Relaxed structures: P21/c SrBiO3(010) on Pm-3m BaSnO3(110)

1 cell of SrBiO3(010) on 2 of BaSnO3(110), with [100] along [1-10]; the film is strained by −1.8% and −2.7% in the plane and +1.9% along its normal. The learned potential PET-MAD placed the film on the substrate, for up to three pairs of terminations. DFT then relaxed up to 6 Å on each side of the interface, with the rest of the substrate held and the rest of the film rigid, and the same atoms of each slab alone.

The interface (14 Ba, 16 Bi, 90 O, 14 Sn and 16 Sr atoms), relaxed in r2SCAN+rVV10:
150
Lattice="0 5.8312 0 -8.2465 0 0 0 0 57.6" pbc="T T F"
O -6.184 4.471 6.616
O -2.061 4.471 6.616
Ba -8.245 5.684 7.624
Ba -4.122 5.684 7.624
O -8.245 2.621 7.768
O -4.122 2.621 7.768
Sn -6.183 2.974 7.865
Sn -2.06 2.974 7.865
O -6.185 1.304 9.063
O -2.061 1.304 9.063
O -6.188 4.23 9.436
O -2.065 4.23 9.436
O -4.124 0.017 10.695
O -0.001 0.017 10.695
Ba -4.126 2.889 10.746
Ba -0.003 2.889 10.746
Sn -6.185 5.826 10.699
Sn -2.062 5.826 10.699
O -6.185 1.458 12.168
O -2.062 1.458 12.168
O -6.185 4.373 12.168
O -2.062 4.373 12.168
Ba -4.123 0 13.626
Ba 0 0 13.626
Sn -6.185 2.916 13.626
O -4.123 2.916 13.626
Sn -2.062 2.916 13.626
O 0 2.916 13.626
O -6.185 1.458 15.084
O -2.062 1.458 15.084
O -6.185 4.373 15.084
O -2.062 4.373 15.084
Sn -6.185 0 16.541
O -4.123 0 16.541
Sn -2.062 0 16.541
O 0 0 16.541
Ba -4.123 2.916 16.541
Ba 0 2.916 16.541
O -6.185 1.458 17.999
O -2.062 1.458 17.999
O -6.185 4.373 17.999
O -2.062 4.373 17.999
Ba -4.123 0 19.457
Ba 0 0 19.457
Sn -6.185 2.916 19.457
O -4.123 2.916 19.457
Sn -2.062 2.916 19.457
O 0 2.916 19.457
O -6.185 1.458 20.915
O -2.062 1.458 20.915
O -6.185 4.373 20.915
O -2.062 4.373 20.915
Sn -6.19 0 22.364
O -4.122 0.054 22.371
Ba -4.122 2.914 22.371
Ba -0.001 2.921 22.372
Sn -2.056 5.83 22.372
O 0 5.792 22.359
O -2.131 4.35 23.796
O -6.12 4.353 23.796
O -6.266 1.436 23.855
O -1.97 1.421 23.875
Ba -4.146 0.007 25.209
Ba -8.229 0.012 25.29
O -4.1 2.701 25.284
Sn -6.199 2.924 25.292
Sn -2.042 2.925 25.294
O -0.013 3.107 25.273
O -5.888 4.402 26.648
O -2.405 4.443 26.655
O -6.383 1.629 26.857
O -1.806 1.617 26.931
Sr -4.107 2.928 27.953
O -0.082 5.222 28.019
Bi -6.2 5.75 28.346
Bi -2.034 5.764 28.302
O -4.018 0.485 28.411
Sr -8.205 2.771 28.422
O -2.509 4.134 29.539
O -5.598 3.951 29.653
O -1.55 1.139 29.954
O -6.59 1.215 30.255
O -8.117 3.61 30.968
Sr -4.136 5.73 31.048
Bi -6.182 2.915 31.392
Bi -2.026 2.932 31.378
Sr -0.001 0.107 31.741
O -4.198 2.269 31.681
O -5.756 4.611 32.578
O -2.545 4.744 32.724
O -6.672 1.83 33.165
O -1.637 1.698 33.317
Sr -4.115 2.995 34.154
O -0.094 5.2 34.218
Bi -6.184 5.825 34.506
Bi -2.059 5.823 34.505
O -4.024 0.611 34.792
Sr -0.005 2.821 34.853
O -2.485 4.118 35.691
O -5.697 3.987 35.84
O -1.569 1.067 36.287
O -6.606 1.203 36.433
O -8.149 3.526 37.334
Sr -4.125 5.734 37.273
Bi -6.183 2.908 37.622
Bi -2.058 2.905 37.622
O -4.218 2.285 37.906
Sr -8.235 0.078 37.971
O -5.756 4.611 38.813
O -2.545 4.744 38.96
O -6.672 1.83 39.401
O -1.637 1.698 39.553
Sr -4.115 2.995 40.389
O -0.094 5.2 40.454
Bi -6.184 5.825 40.741
Bi -2.059 5.823 40.74
O -4.024 0.611 41.028
Sr -0.005 2.821 41.089
O -2.485 4.118 41.927
O -5.697 3.987 42.076
O -1.569 1.067 42.523
O -6.606 1.203 42.669
Sr -4.125 5.734 43.508
O -8.149 3.526 43.57
Bi -6.183 2.908 43.857
Bi -2.058 2.905 43.858
O -4.218 2.285 44.141
Sr -8.235 0.078 44.207
O -5.756 4.611 45.049
O -2.545 4.744 45.196
O -6.672 1.83 45.636
O -1.637 1.698 45.789
Sr -4.031 2.943 46.6
O -0.076 5.124 46.624
Bi -6.169 5.827 46.946
Bi -2.021 5.79 46.992
O -4.004 0.544 47.282
Sr -0.037 2.778 47.335
O -5.715 3.926 48.058
O -2.405 3.983 48.207
O -1.468 1.054 48.634
O -6.49 1.304 48.994
O -8.149 3.491 49.788
Sr -4.066 0.146 49.853
Bi -6.094 3.164 49.914
Bi -2.084 3.177 50.234
Sr -8.231 0.09 50.367
O -4.217 2.515 50.426
O -5.999 4.899 50.946
O -2.158 5.055 51.008

The strained slab of P21/c SrBiO3(010) alone (16 Bi, 48 O and 16 Sr atoms), relaxed in r2SCAN+rVV10:
80
Lattice="0 5.8312 0 -8.2465 0 0 0 0 38.4" pbc="T T F"
O -1.863 1.972 7.435
O -6.287 2.13 7.372
Sr -4.107 3.006 8.002
O -0.082 5.411 7.987
Bi -6.195 0.253 8.145
Bi -1.966 0.243 8.464
O -4.024 0.607 8.617
Sr -8.182 3.045 8.554
O -2.379 4.228 9.376
O -5.59 3.964 9.748
O -6.53 1.065 10.166
O -1.58 1.023 10.314
Sr -4.15 5.685 11.041
O -8.125 3.462 11.105
Bi -6.136 2.87 11.394
Bi -2.044 2.902 11.443
Sr -8.149 0.024 11.778
O -4.196 2.192 11.763
O -5.75 4.608 12.598
O -2.539 4.74 12.744
O -6.666 1.827 13.185
O -1.631 1.695 13.337
Sr -4.109 2.992 14.174
O -0.088 5.197 14.238
Bi -6.178 5.822 14.526
Bi -2.053 5.82 14.525
O -4.018 0.607 14.812
Sr 0.001 2.818 14.874
O -2.479 4.115 15.712
O -5.691 3.984 15.86
O -1.562 1.064 16.307
O -6.6 1.2 16.453
Sr -4.12 5.731 17.293
O -8.143 3.523 17.355
Bi -6.177 2.905 17.642
Bi -2.052 2.902 17.642
O -4.212 2.282 17.926
Sr -8.229 0.075 17.991
O -5.75 4.608 18.834
O -2.539 4.74 18.98
O -6.666 1.827 19.421
O -1.631 1.695 19.573
Sr -4.109 2.992 20.41
O -0.088 5.197 20.474
Bi -6.178 5.822 20.762
Bi -2.053 5.82 20.761
O -4.018 0.607 21.048
Sr 0.001 2.818 21.109
O -2.479 4.115 21.948
O -5.691 3.984 22.096
O -1.562 1.064 22.543
O -6.6 1.2 22.689
Sr -4.12 5.731 23.529
O -8.143 3.523 23.591
Bi -6.177 2.905 23.878
Bi -2.052 2.902 23.878
Sr -8.229 0.075 24.227
O -4.212 2.282 24.162
O -5.75 4.608 25.069
O -2.539 4.74 25.216
O -6.666 1.827 25.657
O -1.631 1.695 25.809
Sr -4.025 2.94 26.62
O -0.07 5.121 26.644
Bi -6.163 5.824 26.966
Bi -2.015 5.786 27.013
O -3.998 0.541 27.302
Sr -0.031 2.775 27.355
O -5.709 3.923 28.078
O -2.399 3.98 28.227
O -1.462 1.051 28.654
O -6.484 1.301 29.014
O -8.143 3.488 29.808
Sr -4.061 0.143 29.874
Bi -6.088 3.161 29.934
Bi -2.078 3.174 30.254
Sr -8.225 0.087 30.387
O -4.211 2.512 30.446
O -5.993 4.896 30.966
O -2.152 5.052 31.028

The interface (14 Ba, 16 Bi, 90 O, 14 Sn and 16 Sr atoms), relaxed in r2SCAN+rVV10:
150
Lattice="0 5.8312 0 -8.2465 0 0 0 0 60.48" pbc="T T F"
O -6.184 4.471 7.854
O -2.061 4.471 7.854
Ba -8.245 5.684 8.862
Ba -4.122 5.684 8.862
O -8.245 2.621 9.006
O -4.122 2.621 9.006
Sn -6.183 2.974 9.103
Sn -2.06 2.974 9.103
O -6.185 1.304 10.302
O -2.061 1.304 10.302
O -6.188 4.23 10.674
O -2.065 4.23 10.674
O -4.124 0.017 11.933
O -0.001 0.017 11.933
Sn -6.185 5.826 11.937
Sn -2.062 5.826 11.937
Ba -4.126 2.889 11.984
Ba -0.003 2.889 11.984
O -6.185 1.458 13.406
O -2.062 1.458 13.406
O -6.185 4.373 13.406
O -2.062 4.373 13.406
Ba -4.123 0 14.864
Ba 0 0 14.864
Sn -6.185 2.916 14.864
O -4.123 2.916 14.864
Sn -2.062 2.916 14.864
O 0 2.916 14.864
O -6.185 1.458 16.322
O -2.062 1.458 16.322
O -6.185 4.373 16.322
O -2.062 4.373 16.322
Sn -6.185 0 17.78
O -4.123 0 17.78
Sn -2.062 0 17.78
O 0 0 17.78
Ba -4.123 2.916 17.78
Ba 0 2.916 17.78
O -6.185 1.458 19.237
O -2.062 1.458 19.237
O -6.185 4.373 19.237
O -2.062 4.373 19.237
Ba -4.123 0 20.695
Ba 0 0 20.695
Sn -6.185 2.916 20.695
O -4.123 2.916 20.695
Sn -2.062 2.916 20.695
O 0 2.916 20.695
O -6.185 1.458 22.153
O -2.062 1.458 22.153
O -6.185 4.373 22.153
O -2.062 4.373 22.153
Sn -6.195 0.001 23.594
Sn -2.054 0.002 23.623
O -4.12 0.059 23.608
Ba -4.104 2.904 23.586
Ba -0.016 2.912 23.625
O -0.004 5.778 23.584
O -6.117 4.338 24.996
O -2.119 4.327 25.022
O -6.318 1.418 25.09
O -1.93 1.418 25.169
O -4.115 2.533 26.419
Ba -4.153 5.76 26.421
Sn -6.139 2.919 26.475
Ba -0.029 5.783 26.528
Sn -2.092 2.956 26.598
O -8.227 3.092 26.558
O -5.774 4.318 27.875
O -2.566 4.42 27.881
O -6.575 1.548 28.064
O -1.551 1.733 28.285
O -0.117 4.635 28.98
Bi -8.039 2.685 29.115
Bi -4.343 2.957 29.446
Sr -6.373 5.649 29.893
Sr -2.066 5.666 29.917
O -6.315 3.176 30.288
O -4.309 1.049 30.536
O -0.031 1.304 30.709
O -3.859 4.125 31.272
O -0.595 4.327 31.713
O -2.177 0.901 32.493
Bi -4.24 0.211 32.601
Sr -6.474 3.142 32.602
O -6.473 5.625 32.733
Bi -0.268 0.212 32.75
Sr -2.302 3.245 33.086
O -8.023 1.882 33.927
O -4.812 2.015 34.074
O -0.692 4.933 34.514
O -3.904 4.8 34.667
Sr -6.381 0.267 35.503
O -2.361 2.472 35.568
Bi -4.326 3.094 35.854
Bi -0.204 3.096 35.855
O -6.291 3.713 36.142
Sr -2.272 0.092 36.203
O -4.752 1.389 37.041
O -7.964 1.258 37.189
O -3.835 4.17 37.636
O -0.626 4.306 37.782
Sr -6.392 3.005 38.622
O -2.169 0.798 38.684
Bi -4.325 0.177 38.971
Bi -0.203 0.179 38.971
Sr -2.255 3.18 39.32
O -6.484 5.387 39.255
O -8.023 1.882 40.163
O -4.812 2.015 40.309
O -0.692 4.933 40.75
O -3.904 4.8 40.902
Sr -6.381 0.267 41.739
O -2.361 2.472 41.803
Bi -4.326 3.094 42.09
Bi -0.204 3.096 42.091
Sr -2.272 0.092 42.438
O -6.291 3.713 42.377
O -4.752 1.389 43.277
O -7.964 1.258 43.425
O -3.835 4.17 43.872
O -0.626 4.306 44.018
O -2.169 0.798 44.92
Sr -6.392 3.005 44.858
Bi -4.325 0.177 45.207
Bi -0.203 0.179 45.207
O -6.484 5.387 45.491
Sr -2.255 3.18 45.556
O -8.023 1.882 46.398
O -4.812 2.015 46.545
O -0.692 4.933 46.986
O -3.904 4.8 47.138
O -2.313 2.432 47.897
Sr -6.331 0.158 48.107
Bi -0.201 2.985 48.312
Bi -4.261 3.067 48.289
Sr -2.275 0.099 48.642
O -6.264 3.487 48.644
O -0.053 1.015 49.403
O -4.466 1.269 49.374
O -3.701 4.193 49.974
O -6.265 5.683 50.722
O -2.268 0.719 51.162
Sr -6.147 3.32 51.242
O -0.348 4.127 51.178
Bi -4.321 0.273 51.342
Bi -0.057 0.32 51.424
Sr -2.562 3.177 51.924
O -4.624 1.928 52.392
O -4.353 4.596 52.647

The strained slab of P21/c SrBiO3(010) alone (16 Bi, 48 O and 16 Sr atoms), relaxed in r2SCAN+rVV10:
80
Lattice="0 5.8312 0 -8.2465 0 0 0 0 38.4" pbc="T T F"
O -0.239 1.693 7.078
O -0.509 4.853 7.337
Sr -6.688 0.279 7.802
Bi -4.178 3.244 8.322
Bi -0.194 3.197 8.381
Sr -2.02 0.418 8.512
O -4.483 1.222 8.575
O -6.385 3.644 8.552
O -2.14 2.785 9.012
O -7.835 1.296 9.756
O -4.173 3.953 10.33
O -0.332 4.206 10.347
O -2.142 0.582 11.095
Sr -6.396 3.023 11.086
Bi -4.326 0.085 11.43
Bi -0.135 0.163 11.447
Sr -2.198 3.092 11.626
O -6.43 5.349 11.837
O -8.021 1.893 12.596
O -4.811 2.026 12.742
O -0.691 4.944 13.183
O -3.903 4.812 13.335
Sr -6.38 0.278 14.172
O -2.359 2.483 14.236
Bi -4.324 3.106 14.523
Bi -0.202 3.107 14.524
O -6.289 3.724 14.81
Sr -2.271 0.104 14.872
O -4.75 1.401 15.71
O -7.962 1.27 15.858
O -3.834 4.181 16.305
O -0.625 4.317 16.451
Sr -6.391 3.016 17.291
O -2.167 0.809 17.353
Bi -4.323 0.188 17.64
Bi -0.201 0.191 17.64
O -6.483 5.399 17.924
Sr -2.254 3.192 17.989
O -8.021 1.893 18.831
O -4.811 2.026 18.978
O -0.691 4.944 19.419
O -3.903 4.812 19.571
Sr -6.38 0.278 20.408
O -2.359 2.483 20.472
Bi -4.324 3.106 20.759
Bi -0.202 3.107 20.76
O -6.289 3.724 21.046
Sr -2.271 0.104 21.107
O -4.75 1.401 21.945
O -7.962 1.27 22.094
O -3.834 4.181 22.541
O -0.625 4.317 22.687
Sr -6.391 3.016 23.527
O -2.167 0.809 23.588
Bi -4.323 0.188 23.876
Bi -0.201 0.191 23.876
Sr -2.254 3.192 24.225
O -6.483 5.399 24.16
O -8.021 1.893 25.067
O -4.811 2.026 25.214
O -0.691 4.944 25.655
O -3.903 4.812 25.807
O -2.311 2.444 26.566
Sr -6.329 0.17 26.775
Bi -0.199 2.996 26.981
Bi -4.26 3.079 26.958
Sr -2.274 0.11 27.31
O -6.263 3.499 27.313
O -4.464 1.281 28.042
O -0.051 1.027 28.072
O -3.699 4.205 28.643
O -6.264 5.694 29.391
O -2.267 0.73 29.831
O -0.346 4.138 29.847
Sr -6.145 3.332 29.911
Bi -4.319 0.285 30.011
Bi -0.056 0.331 30.093
Sr -2.561 3.189 30.593
O -4.622 1.94 31.061
O -4.352 4.607 31.315
